Relaxed structures from a DFT study of Mg on Ga's site at the extrinsic stacking fault on (0001) in GaN (P63mc)

They can include metastable forms and reference structures, such as a clean host or a free molecule. Learned potentials proposed many of the starting structures, and made any amorphous part.

A guest at one site (Ga131MgN132, charge -1), relaxed in r2SCAN:
264
Lattice="9.551 -5.5143 0 0 11.0286 0 0 0 28.5262" pbc="T T T"
N 4.776 -2.757 1.941
N 7.96 -2.757 1.941
N 0 0 1.941
N 3.184 0 1.941
N 6.368 0 1.941
N 1.592 2.757 1.941
N 4.776 2.757 1.941
N 7.959 2.757 1.941
N 0 5.514 1.941
N 3.184 5.514 1.941
N 6.368 5.514 1.941
N 1.592 8.272 1.941
Ga 6.368 -3.676 2.587
Ga 1.592 -0.919 2.588
Ga 4.776 -0.919 2.588
Ga 7.96 -0.919 2.587
Ga 0 1.838 2.588
Ga 3.184 1.838 2.588
Ga 6.367 1.838 2.587
Ga 1.592 4.595 2.588
Ga 4.776 4.595 2.587
Ga 7.96 4.595 2.588
Ga 0 7.352 2.587
Ga 3.184 7.352 2.587
N 6.368 -3.676 4.532
N 1.592 -0.919 4.533
N 4.776 -0.919 4.533
N 7.96 -0.92 4.532
N 0 1.838 4.533
N 3.184 1.838 4.533
N 6.367 1.838 4.532
N 1.592 4.595 4.533
N 4.776 4.595 4.532
N 7.959 4.595 4.533
N 0.001 7.353 4.532
N 3.184 7.353 4.532
Ga 4.776 -2.758 5.182
Ga 7.96 -2.757 5.183
Ga 0 0 5.183
Ga 3.184 0 5.183
Ga 6.369 0 5.182
Ga 1.592 2.757 5.183
Ga 4.775 2.757 5.183
Ga 7.959 2.756 5.182
Ga 0 5.515 5.182
Ga 3.185 5.515 5.182
Ga 6.367 5.514 5.182
Ga 1.592 8.272 5.183
N 7.96 -2.757 7.126
N 0 0 7.125
N 3.185 0 7.125
N 6.37 0 7.124
N 9.55 0.002 7.124
N 1.592 2.758 7.125
N 4.776 2.757 7.126
N 7.959 2.755 7.124
N 3.186 5.516 7.124
N 6.365 5.515 7.124
N 1.592 8.272 7.126
N 4.777 8.269 7.124
Ga 6.369 -3.677 7.779
Ga 1.592 -0.917 7.782
Ga 4.779 -0.921 7.774
Ga 7.961 -0.919 7.779
Ga 0.002 1.837 7.782
Ga 3.183 1.837 7.782
Ga 6.367 1.837 7.779
Ga 1.592 4.599 7.773
Ga 4.775 4.595 7.779
Ga 7.957 4.594 7.773
Ga 0 7.354 7.779
Ga 3.184 7.354 7.779
N 1.592 -0.917 9.72
N 4.787 -0.926 9.707
N 7.964 -0.92 9.723
N 0.002 1.837 9.72
N 3.182 1.837 9.72
N 6.365 1.835 9.723
N 9.55 1.842 9.723
N 1.592 4.608 9.707
N 4.772 4.595 9.723
N 7.948 4.589 9.707
N 6.371 7.349 9.723
N 3.186 7.357 9.723
Ga 4.78 -2.756 10.371
Ga 7.966 -2.761 10.373
Ga 3.194 -0.006 10.383
Ga 6.369 -0.004 10.371
Ga 1.592 2.768 10.383
Ga 4.77 2.754 10.373
Ga 7.955 2.759 10.371
Ga 0.004 5.517 10.371
Ga 3.181 5.517 10.371
Ga 6.367 5.51 10.371
Ga 9.542 5.509 10.382
Ga 1.592 8.279 10.373
N 7.961 -2.758 12.321
N 3.252 -0.039 12.291
N 6.384 -0.004 12.32
N 9.547 0.016 12.32
N 7.948 2.746 12.32
N 1.592 2.836 12.291
N 4.775 2.756 12.321
N 3.188 5.53 12.32
N 6.352 5.51 12.32
N 9.483 5.475 12.291
N 1.592 8.273 12.321
N 4.787 8.26 12.32
Ga 3.194 -1.827 12.951
Ga 6.372 -1.841 12.958
Mg 1.592 0.919 12.963
Ga 4.771 0.905 12.951
Ga 7.96 0.919 12.961
Ga 0.015 3.679 12.951
Ga 3.17 3.679 12.951
Ga 6.363 3.674 12.958
Ga 9.541 3.687 12.951
Ga 1.592 6.438 12.958
Ga 4.776 6.433 12.961
Ga 7.964 6.419 12.951
N 7.957 -4.593 14.918
N 6.366 -1.837 14.918
N 9.548 -1.837 14.918
N 4.778 0.921 14.918
N 7.96 0.919 14.921
N 3.187 3.677 14.918
N 6.369 3.677 14.918
N 1.592 6.431 14.918
N 4.776 6.433 14.921
N 0.001 9.187 14.918
N 3.183 9.187 14.918
N 1.592 0.919 15.005
Ga 4.771 -0.916 15.548
Ga 1.592 4.59 15.548
Ga 7.964 4.598 15.548
Ga 6.37 -3.676 15.55
Ga 1.592 -0.905 15.559
Ga 7.961 -0.921 15.55
Ga 0.013 1.831 15.559
Ga 3.172 1.831 15.559
Ga 6.365 1.838 15.55
Ga 4.775 4.593 15.55
Ga 0.002 7.355 15.55
Ga 3.183 7.355 15.55
N 6.365 -3.674 17.514
N 9.542 -3.671 17.531
N 4.774 -0.918 17.513
N 7.957 -0.918 17.514
N 3.194 1.844 17.531
N 6.37 1.84 17.514
N 1.592 4.593 17.513
N 4.779 4.596 17.514
N 7.961 4.596 17.513
N 0.001 7.349 17.514
N 3.183 7.349 17.514
N 1.592 10.098 17.531
Ga 4.773 -2.756 18.146
Ga 0.003 0.002 18.149
Ga 3.181 0.002 18.149
Ga 6.366 0.002 18.146
Ga 1.592 2.754 18.149
Ga 7.962 2.758 18.146
Ga 0 5.512 18.146
Ga 3.184 5.512 18.146
Ga 6.37 5.516 18.146
Ga 7.956 -2.755 18.153
Ga 4.78 2.759 18.153
Ga 1.592 8.267 18.153
N 4.775 -2.757 20.106
N 7.956 -2.755 20.112
N 0 0 20.11
N 3.184 0 20.11
N 6.367 0.001 20.106
N 1.592 2.758 20.11
N 4.779 2.759 20.112
N 7.961 2.757 20.106
N 0 5.513 20.106
N 3.184 5.513 20.106
N 6.368 5.515 20.106
N 1.592 8.267 20.112
Ga 6.366 -3.676 20.741
Ga 1.592 -0.92 20.739
Ga 4.775 -0.919 20.74
Ga 7.958 -0.918 20.741
Ga -0.001 1.838 20.739
Ga 3.185 1.838 20.739
Ga 6.369 1.838 20.741
Ga 1.592 4.595 20.74
Ga 4.777 4.596 20.741
Ga 7.96 4.595 20.74
Ga 0 7.351 20.741
Ga 3.184 7.351 20.741
N 6.367 -3.677 22.697
N 1.592 -0.92 22.697
N 4.776 -0.919 22.697
N 7.959 -0.919 22.697
N 0 1.838 22.697
N 3.184 1.838 22.697
N 6.368 1.838 22.697
N 1.592 4.596 22.697
N 4.776 4.596 22.697
N 7.959 4.595 22.697
N 0 7.352 22.697
N 3.184 7.352 22.697
Ga 4.776 -2.757 23.333
Ga 7.959 -2.757 23.332
Ga 0 0 23.331
Ga 3.184 0 23.331
Ga 6.367 0 23.333
Ga 1.592 2.757 23.331
Ga 4.776 2.757 23.332
Ga 7.959 2.757 23.333
Ga 0 5.514 23.333
Ga 3.184 5.514 23.333
Ga 6.368 5.514 23.333
Ga 1.592 8.271 23.332
N 4.776 -2.757 25.287
N 7.959 -2.757 25.286
N 0 0 25.286
N 3.184 0 25.286
N 6.367 0 25.287
N 1.592 2.757 25.286
N 4.776 2.757 25.286
N 7.959 2.757 25.287
N 0 5.514 25.287
N 3.184 5.514 25.287
N 6.368 5.514 25.287
N 1.592 8.271 25.286
Ga 6.368 -3.676 25.925
Ga 1.592 -0.919 25.925
Ga 4.776 -0.919 25.925
Ga 7.959 -0.919 25.925
Ga 0 1.838 25.925
Ga 3.184 1.838 25.925
Ga 6.368 1.838 25.925
Ga 1.592 4.595 25.926
Ga 4.776 4.595 25.925
Ga 7.96 4.595 25.925
Ga 0 7.352 25.925
Ga 3.184 7.352 25.925
N 6.368 -3.676 27.877
N 1.592 -0.919 27.876
N 4.776 -0.919 27.877
N 7.959 -0.919 27.877
N 0 1.838 27.876
N 3.184 1.838 27.876
N 6.368 1.838 27.877
N 1.592 4.595 27.877
N 4.776 4.595 27.877
N 7.96 4.595 27.877
N 0 7.352 27.877
N 3.184 7.352 27.877
Ga 4.776 -2.757 28.519
Ga 7.96 -2.757 28.519
Ga 0 0 28.519
Ga 3.184 0 28.519
Ga 6.368 0 28.519
Ga 1.592 2.757 28.519
Ga 4.776 2.757 28.519
Ga 7.959 2.757 28.519
Ga 0 5.514 28.519
Ga 3.184 5.514 28.519
Ga 6.368 5.514 28.519
Ga 1.592 8.271 28.519

A guest at one site (Ga131MgN132, charge -1), relaxed in r2SCAN:
264
Lattice="9.551 -5.5143 0 0 11.0286 0 0 0 28.5262" pbc="T T T"
N 4.776 -2.758 1.943
N 7.96 -2.758 1.943
N 0.001 -0.001 1.943
N 3.184 0 1.942
N 6.368 -0.001 1.943
N 1.593 2.757 1.942
N 4.776 2.757 1.942
N 7.96 2.757 1.943
N 0.001 5.514 1.943
N 3.184 5.514 1.943
N 6.368 5.514 1.943
N 1.593 8.271 1.943
Ga 6.368 -3.677 2.585
Ga 1.593 -0.919 2.585
Ga 4.776 -0.919 2.585
Ga 7.96 -0.92 2.585
Ga 0.001 1.838 2.585
Ga 3.184 1.838 2.585
Ga 6.368 1.838 2.585
Ga 1.593 4.595 2.585
Ga 4.776 4.595 2.585
Ga 7.96 4.595 2.585
Ga 0.001 7.352 2.585
Ga 3.184 7.352 2.585
N 6.368 -3.677 4.533
N 1.593 -0.919 4.534
N 4.776 -0.919 4.534
N 7.96 -0.92 4.534
N 0.001 1.838 4.534
N 3.184 1.838 4.533
N 6.368 1.838 4.534
N 1.593 4.595 4.534
N 4.776 4.595 4.534
N 7.96 4.595 4.534
N 0.001 7.352 4.533
N 3.184 7.352 4.534
Ga 4.777 -2.757 5.18
Ga 7.96 -2.758 5.18
Ga 0.001 -0.001 5.18
Ga 3.184 0 5.18
Ga 6.368 -0.001 5.18
Ga 1.593 2.757 5.18
Ga 4.776 2.757 5.18
Ga 7.96 2.756 5.18
Ga 0.001 5.514 5.18
Ga 3.184 5.514 5.18
Ga 6.368 5.514 5.18
Ga 1.592 8.271 5.18
N 4.777 -2.757 7.125
N 7.96 -2.758 7.125
N 0 -0.001 7.126
N 3.184 0 7.125
N 6.369 -0.001 7.126
N 1.593 2.757 7.125
N 4.776 2.757 7.125
N 7.96 2.756 7.125
N 0.001 5.514 7.125
N 3.184 5.515 7.126
N 6.367 5.514 7.125
N 1.592 8.271 7.125
Ga 6.368 -3.677 7.777
Ga 1.593 -0.919 7.776
Ga 4.776 -0.919 7.776
Ga 7.962 -0.92 7.774
Ga 0.001 1.838 7.776
Ga 3.184 1.838 7.776
Ga 6.368 1.838 7.776
Ga 1.593 4.595 7.776
Ga 4.776 4.595 7.776
Ga 7.958 4.594 7.774
Ga 0.001 7.352 7.777
Ga 3.184 7.354 7.774
N 6.368 -3.677 9.722
N 1.592 -0.919 9.718
N 4.776 -0.919 9.718
N 7.964 -0.922 9.717
N 0.001 1.837 9.718
N 3.184 1.838 9.719
N 6.368 1.837 9.718
N 1.593 4.595 9.718
N 4.776 4.595 9.718
N 7.956 4.592 9.717
N 0.001 7.352 9.722
N 3.184 7.357 9.717
Ga 4.776 -2.755 10.371
Ga 7.962 -2.759 10.371
Ga 3.184 0.001 10.374
Ga 6.372 -0.002 10.365
Ga 1.594 2.756 10.374
Ga 4.775 2.756 10.374
Ga 7.958 2.756 10.371
Ga 0.003 5.513 10.371
Ga 3.184 5.518 10.365
Ga 6.366 5.513 10.371
Ga 9.548 5.512 10.365
Ga 1.593 8.274 10.371
N 4.777 -2.753 12.316
N 7.963 -2.761 12.316
N 3.184 0.001 12.313
N 6.379 -0.007 12.3
N 1.594 2.756 12.313
N 4.775 2.756 12.313
N 7.957 2.754 12.316
N 0.005 5.513 12.316
N 3.184 5.527 12.3
N 6.364 5.513 12.316
N 9.541 5.507 12.3
N 1.591 8.275 12.316
Ga 3.184 -1.831 12.969
Ga 6.372 -1.837 12.967
Ga 1.583 0.913 12.978
Ga 4.786 0.913 12.978
Ga 7.961 0.914 12.967
Ga 0.007 3.672 12.969
Ga 3.184 3.687 12.978
Ga 6.362 3.672 12.969
Ga 9.547 3.677 12.967
Ga 1.596 6.436 12.967
Ga 4.773 6.436 12.967
Ga 7.959 6.428 12.967
N 6.38 -1.85 14.915
N 3.184 -1.837 14.917
N 1.525 0.879 14.887
N 4.844 0.879 14.887
N 7.976 0.914 14.915
N 0.002 3.675 14.917
N 6.367 3.675 14.917
N 9.54 3.664 14.915
N 3.184 3.754 14.887
N 1.588 6.449 14.915
N 4.78 6.449 14.915
N 7.944 6.429 14.915
Ga 1.582 -0.908 15.546
Ga 4.786 -0.908 15.546
Ga 0.005 1.823 15.546
Ga 6.363 1.823 15.546
Ga 1.607 4.598 15.546
Ga 4.761 4.598 15.546
Ga 6.368 -3.677 15.556
Ga 7.964 -0.922 15.554
Mg 3.184 1.838 15.561
Ga 7.955 4.592 15.554
Ga 0.001 7.352 15.556
Ga 3.184 7.357 15.554
N 6.368 -3.677 17.515
N 9.549 -3.675 17.513
N 4.776 -0.923 17.513
N 7.959 -0.919 17.513
N 6.37 1.839 17.513
N 1.59 4.596 17.513
N 4.779 4.596 17.513
N 7.961 4.595 17.513
N 0.001 7.352 17.515
N 3.184 7.35 17.513
N 1.593 10.106 17.513
N 3.184 1.838 17.604
Ga 4.775 -2.755 18.147
Ga 7.962 -2.758 18.147
Ga 0.005 0.002 18.146
Ga 6.364 0.002 18.146
Ga 7.957 2.756 18.147
Ga 0.002 5.512 18.147
Ga 3.184 5.509 18.146
Ga 6.366 5.512 18.147
Ga 1.593 8.273 18.147
Ga 3.184 0.012 18.156
Ga 1.603 2.75 18.156
Ga 4.765 2.75 18.155
N 7.958 -2.757 20.108
N 0.001 0 20.109
N 3.184 -0.012 20.124
N 6.367 0 20.109
N 9.55 0.001 20.108
N 1.583 2.762 20.124
N 4.786 2.762 20.124
N 7.962 2.757 20.108
N 3.184 5.513 20.109
N 6.369 5.515 20.108
N 1.592 8.269 20.108
N 4.776 8.269 20.108
Ga 6.368 -3.677 20.738
Ga 9.55 -3.676 20.743
Ga 4.776 -0.922 20.743
Ga 7.959 -0.919 20.738
Ga 3.184 1.838 20.727
Ga 6.37 1.838 20.743
Ga 1.591 4.596 20.743
Ga 4.778 4.596 20.743
Ga 7.961 4.595 20.738
Ga 0.001 7.352 20.739
Ga 3.184 7.351 20.738
Ga 1.592 10.107 20.743
N 6.368 -3.677 22.698
N 9.549 -3.678 22.702
N 4.778 -0.921 22.702
N 7.96 -0.92 22.698
N 3.184 1.838 22.696
N 6.37 1.836 22.702
N 1.592 4.597 22.702
N 4.776 4.597 22.702
N 7.959 4.594 22.698
N 0.001 7.352 22.698
N 3.184 7.353 22.698
N 1.59 10.108 22.702
Ga 4.776 -2.758 23.332
Ga 7.959 -2.758 23.332
Ga 3.184 0.001 23.328
Ga 6.369 -0.001 23.333
Ga 1.594 2.756 23.328
Ga 4.775 2.756 23.328
Ga 7.96 2.757 23.332
Ga 0 5.514 23.332
Ga 3.184 5.515 23.333
Ga 6.368 5.514 23.332
Ga 1.592 8.27 23.332
Ga 0 11.028 23.333
N 4.776 -2.758 25.289
N 7.959 -2.757 25.289
N 0 -0.001 25.29
N 3.184 -0.001 25.287
N 6.368 -0.001 25.29
N 1.592 2.757 25.287
N 4.776 2.757 25.287
N 7.96 2.757 25.289
N 0 5.514 25.289
N 3.184 5.514 25.29
N 6.369 5.514 25.289
N 1.593 8.27 25.289
Ga 6.368 -3.677 25.925
Ga 1.593 -0.919 25.924
Ga 4.776 -0.919 25.924
Ga 7.96 -0.919 25.925
Ga 0.001 1.838 25.924
Ga 3.184 1.838 25.922
Ga 6.368 1.838 25.924
Ga 1.592 4.594 25.924
Ga 4.776 4.594 25.924
Ga 7.96 4.595 25.925
Ga 0.001 7.352 25.925
Ga 3.184 7.352 25.925
N 6.368 -3.677 27.879
N 1.593 -0.92 27.878
N 4.776 -0.92 27.878
N 7.96 -0.92 27.879
N 0.001 1.838 27.878
N 3.184 1.838 27.878
N 6.368 1.838 27.878
N 1.592 4.595 27.878
N 4.776 4.595 27.878
N 7.96 4.595 27.879
N 0.001 7.352 27.879
N 3.184 7.352 27.879
Ga 4.776 -2.757 28.518
Ga 7.96 -2.758 28.518
Ga 0.001 0 28.517
Ga 3.184 0 28.517
Ga 6.368 0 28.517
Ga 1.593 2.757 28.517
Ga 4.776 2.757 28.517
Ga 7.96 2.757 28.518
Ga 0.001 5.514 28.518
Ga 3.184 5.514 28.517
Ga 6.368 5.514 28.518
Ga 1.593 8.271 28.518

A guest at one site (Ga131MgN132, charge -1), relaxed in r2SCAN:
264
Lattice="9.551 -5.5143 0 0 11.0286 0 0 0 28.5262" pbc="T T T"
N 4.775 -2.757 1.939
N 7.959 -2.757 1.941
N 0 0 1.941
N 3.183 0 1.941
N 6.367 0 1.94
N 1.591 2.757 1.941
N 4.775 2.757 1.939
N 7.959 2.757 1.941
N 0 5.514 1.939
N 3.183 5.514 1.94
N 6.367 5.514 1.941
N 1.592 8.272 1.941
Ga 6.367 -3.676 2.589
Ga 1.591 -0.919 2.593
Ga 4.775 -0.92 2.59
Ga 7.959 -0.919 2.59
Ga 0 1.837 2.593
Ga 3.184 1.838 2.589
Ga 6.367 1.838 2.59
Ga 1.591 4.596 2.59
Ga 4.775 4.595 2.59
Ga 7.96 4.596 2.593
Ga 0 7.352 2.589
Ga 3.184 7.352 2.59
N 6.366 -3.675 4.531
N 1.591 -0.919 4.535
N 4.776 -0.92 4.532
N 7.959 -0.918 4.532
N 0 1.837 4.535
N 3.185 1.839 4.531
N 6.366 1.838 4.532
N 1.591 4.597 4.532
N 4.774 4.594 4.532
N 7.96 4.596 4.535
N 0 7.351 4.531
N 3.185 7.352 4.532
Ga 4.775 -2.757 5.187
Ga 7.958 -2.757 5.184
Ga 0 0 5.2
Ga 3.184 0.001 5.184
Ga 6.367 0 5.186
Ga 1.593 2.757 5.184
Ga 4.775 2.757 5.187
Ga 7.959 2.756 5.184
Ga 0 5.514 5.187
Ga 3.183 5.514 5.186
Ga 6.366 5.515 5.184
Ga 1.591 8.27 5.184
N 4.773 -2.756 7.13
N 7.952 -2.753 7.12
N 0 0 7.139
N 3.19 0.004 7.12
N 6.367 0 7.127
N 7.959 2.749 7.12
N 1.598 2.761 7.12
N 4.777 2.758 7.13
N 0 5.512 7.13
N 3.183 5.514 7.127
N 6.36 5.518 7.12
N 1.592 8.264 7.12
Ga 6.368 -3.677 7.779
Ga 1.602 -0.925 7.792
Ga 4.775 -0.917 7.782
Ga 7.958 -0.92 7.782
Ga 3.182 1.837 7.779
Ga 6.369 1.838 7.782
Ga 0 1.85 7.792
Ga 1.593 4.594 7.782
Ga 4.776 4.597 7.782
Ga 7.948 4.589 7.792
Ga 0 7.354 7.779
Ga 3.182 7.352 7.782
N 6.368 -3.677 9.726
N 1.667 -0.963 9.698
N 4.792 -0.922 9.727
N 7.953 -0.903 9.727
N 3.183 1.838 9.726
N 6.356 1.825 9.727
N 0 1.925 9.698
N 1.598 4.611 9.727
N 4.758 4.592 9.727
N 7.883 4.552 9.698
N 3.194 7.339 9.727
N 0 7.353 9.726
Ga 4.778 -2.759 10.361
Ga 7.972 -2.753 10.357
Mg 0 0 10.351
Ga 3.18 -0.013 10.357
Ga 6.367 0 10.368
Ga 1.579 2.761 10.357
Ga 4.772 2.755 10.361
Ga 7.949 2.766 10.357
Ga 0 5.518 10.361
Ga 3.183 5.514 10.368
Ga 6.37 5.501 10.357
Ga 1.601 8.281 10.357
N 4.774 -2.756 12.321
N 7.955 -2.756 12.323
N 3.186 0.003 12.323
N 6.367 0 12.327
N 1.595 2.758 12.323
N 4.777 2.758 12.321
N 7.96 2.754 12.323
N 0 5.512 12.321
N 3.183 5.514 12.327
N 6.365 5.517 12.323
N 1.591 8.268 12.323
N 0 0 12.4
Ga 7.973 -4.603 12.961
Ga 3.179 -1.835 12.952
Ga 6.368 -1.841 12.956
Ga 1.578 0.911 12.961
Ga 4.773 0.919 12.956
Ga 7.961 0.921 12.956
Ga 0 3.671 12.952
Ga 3.183 3.674 12.956
Ga 6.372 3.679 12.952
Ga 1.59 6.435 12.956
Ga 4.778 6.434 12.956
Ga 0 9.206 12.961
N 7.95 -4.59 14.934
N 3.182 -1.837 14.917
N 6.364 -1.837 14.919
N 1.601 0.924 14.934
N 4.777 0.921 14.919
N 7.96 0.916 14.919
N 0 3.674 14.917
N 3.186 3.677 14.919
N 6.369 3.677 14.917
N 1.591 6.43 14.919
N 4.773 6.435 14.919
N 0 9.18 14.934
Ga 4.773 -0.918 15.549
Ga 7.959 -0.922 15.549
Ga 6.37 1.839 15.549
Ga 1.592 4.592 15.549
Ga 4.777 4.597 15.549
Ga 3.181 7.353 15.549
Ga 6.364 -3.675 15.556
Ga 1.588 -0.917 15.551
Ga 0 1.834 15.551
Ga 3.186 1.84 15.556
Ga 7.962 4.597 15.551
Ga 0 7.349 15.556
N 6.364 -3.674 17.518
N 1.592 -0.92 17.516
N 4.774 -0.918 17.512
N 7.958 -0.92 17.512
N 0 1.839 17.516
N 3.187 1.84 17.518
N 6.368 1.838 17.512
N 1.592 4.594 17.512
N 4.776 4.596 17.512
N 7.958 4.595 17.516
N 0 7.348 17.518
N 3.182 7.353 17.512
Ga 4.773 -2.756 18.149
Ga 7.958 -2.758 18.149
Ga 0 0 18.149
Ga 3.183 0.001 18.149
Ga 6.367 0 18.147
Ga 1.592 2.756 18.149
Ga 4.778 2.758 18.149
Ga 7.96 2.757 18.149
Ga 0 5.511 18.149
Ga 3.183 5.514 18.147
Ga 6.367 5.515 18.149
Ga 1.59 8.271 18.149
N 4.774 -2.757 20.106
N 7.958 -2.757 20.106
N 0 0 20.106
N 3.183 0 20.106
N 6.367 0 20.104
N 1.592 2.757 20.106
N 4.776 2.758 20.106
N 7.959 2.757 20.106
N 0 5.513 20.106
N 3.183 5.514 20.104
N 6.367 5.514 20.106
N 1.591 8.271 20.106
Ga 6.366 -3.676 20.74
Ga 1.592 -0.919 20.74
Ga 4.775 -0.919 20.741
Ga 7.958 -0.92 20.741
Ga 0 1.838 20.74
Ga 3.184 1.838 20.74
Ga 6.367 1.838 20.741
Ga 1.592 4.595 20.741
Ga 4.775 4.596 20.741
Ga 7.959 4.595 20.74
Ga 0 7.352 20.74
Ga 3.183 7.352 20.741
N 6.367 -3.676 22.694
N 1.592 -0.919 22.694
N 4.775 -0.919 22.695
N 7.959 -0.919 22.695
N 0 1.838 22.694
N 3.184 1.838 22.694
N 6.367 1.838 22.695
N 1.592 4.595 22.695
N 4.775 4.595 22.695
N 7.959 4.595 22.694
N 0 7.352 22.694
N 3.183 7.352 22.695
Ga 4.775 -2.757 23.333
Ga 7.959 -2.757 23.333
Ga 0 0 23.333
Ga 3.183 0 23.333
Ga 6.367 0 23.334
Ga 1.592 2.757 23.333
Ga 4.775 2.757 23.333
Ga 7.959 2.757 23.333
Ga 0 5.514 23.333
Ga 3.183 5.514 23.334
Ga 6.367 5.514 23.333
Ga 1.591 8.271 23.333
N 4.775 -2.757 25.284
N 7.959 -2.757 25.284
N 0 0 25.284
N 3.183 0 25.284
N 6.367 0 25.285
N 1.591 2.757 25.284
N 4.775 2.757 25.284
N 7.959 2.757 25.284
N 0 5.514 25.284
N 3.183 5.514 25.285
N 6.367 5.514 25.284
N 1.591 8.271 25.284
Ga 6.367 -3.676 25.927
Ga 1.591 -0.919 25.927
Ga 4.775 -0.919 25.927
Ga 7.959 -0.919 25.927
Ga 0 1.838 25.927
Ga 3.183 1.838 25.927
Ga 6.367 1.838 25.927
Ga 1.591 4.595 25.927
Ga 4.775 4.595 25.927
Ga 7.959 4.595 25.927
Ga 0 7.352 25.927
Ga 3.183 7.352 25.927
N 6.367 -3.676 27.875
N 1.591 -0.919 27.875
N 4.775 -0.919 27.875
N 7.959 -0.919 27.875
N 0 1.838 27.875
N 3.183 1.838 27.875
N 6.367 1.838 27.875
N 1.592 4.595 27.875
N 4.775 4.595 27.875
N 7.959 4.595 27.875
N 0 7.353 27.875
N 3.183 7.352 27.875
Ga 4.775 -2.757 28.521
Ga 7.959 -2.757 28.522
Ga 0 0 28.522
Ga 3.183 0 28.522
Ga 6.367 0 28.521
Ga 1.591 2.757 28.522
Ga 4.775 2.757 28.521
Ga 7.959 2.757 28.522
Ga 0 5.514 28.521
Ga 3.183 5.514 28.521
Ga 6.367 5.514 28.522
Ga 1.592 8.272 28.522
